Relaxed point defects in Sc4TiN5 (I4/m)

Each is one defect in a periodic cell, named by the atoms that it adds and removes. Nearby atoms may have rearranged, and its site needn't be the most stable one. Unless it was free, the lattice is the bulk crystal's, which may come from another functional.

One interstitial He atom (HeN40Sc32Ti8), relaxed in r2SCAN with the lattice free:
81
Lattice="-7.0234 7.0234 0 7.0234 7.0234 0 0 -7.0234 -8.8926" pbc="T T T"
Ti -7.013 0.002 -8.89
Ti -0.008 -0.005 -8.89
Sc 1.41 2.818 -8.89
Sc -1.407 4.203 -8.89
N -1.465 -2.838 -6.678
Sc 0.707 -2.106 -6.679
N 2.837 -1.474 -6.678
Sc -2.093 -0.708 -6.674
N 0.007 -0.004 -6.68
Sc -4.927 0.705 -6.674
Sc 2.103 0.7 -6.676
N -2.828 1.471 -6.668
N 4.189 1.47 -6.678
Sc -0.691 2.101 -6.682
Sc 6.319 2.103 -6.679
N -5.555 2.835 -6.678
N 1.465 2.824 -6.678
Ti -3.513 3.519 -6.683
Ti 3.516 3.501 -6.683
N -1.461 4.196 -6.678
Sc 0.694 4.919 -6.682
N 2.831 5.55 -6.668
Sc -2.1 6.321 -6.676
N -0.004 7.024 -6.68
N 0.692 -2.049 -4.455
N -1.952 -0.7 -4.491
Ti -0.005 -0.03 -4.472
N 2.049 0.674 -4.454
Sc 4.211 1.408 -4.451
Sc -2.77 1.465 -4.488
N -0.684 2.053 -4.458
Sc -5.615 2.813 -4.456
Sc 1.407 2.793 -4.456
N -3.501 3.51 -4.465
N 3.504 3.511 -4.465
Sc -1.404 4.227 -4.456
Sc 5.618 4.207 -4.456
N 0.687 4.967 -4.458
Sc -4.207 5.612 -4.451
Sc 2.773 5.555 -4.488
N -2.046 6.346 -4.454
Ti 0.008 7.05 -4.472
N 1.955 7.72 -4.491
N -0.688 9.07 -4.455
He 3.513 7.022 -3.34
N 0.001 -0.01 -2.215
Sc 2.103 0.696 -2.229
N -2.812 1.557 -2.189
Sc -0.695 2.103 -2.224
N 1.466 2.82 -2.225
Ti -3.482 3.504 -2.208
Ti 3.485 3.517 -2.208
N -1.462 4.2 -2.225
N 5.568 4.196 -2.222
Sc -6.305 4.915 -2.224
Sc 0.698 4.917 -2.224
N 2.815 5.463 -2.189
N -4.186 5.558 -2.225
Sc -2.1 6.325 -2.229
Sc 4.98 6.282 -2.192
N 0.002 7.031 -2.215
Sc 2.046 7.762 -2.192
N -2.834 8.486 -2.225
Sc -0.716 9.128 -2.224
N 1.459 9.848 -2.222
N -0.674 2.043 -0.001
Sc 1.409 2.805 0
N -3.508 3.516 0
Sc -1.406 4.216 0
N 0.677 4.977 -0.001
Sc -4.211 5.612 -0.004
Sc 2.807 5.605 -0.006
N -2.038 6.346 -0.001
N 4.986 6.34 -0.012
N -4.982 7.698 -0.001
N 2.041 7.704 -0.012
Sc -2.809 8.432 -0.004
Sc 4.22 8.439 -0.006
N -0.685 9.071 -0.002
N -3.513 10.528 0
N 0.688 11.997 -0.002
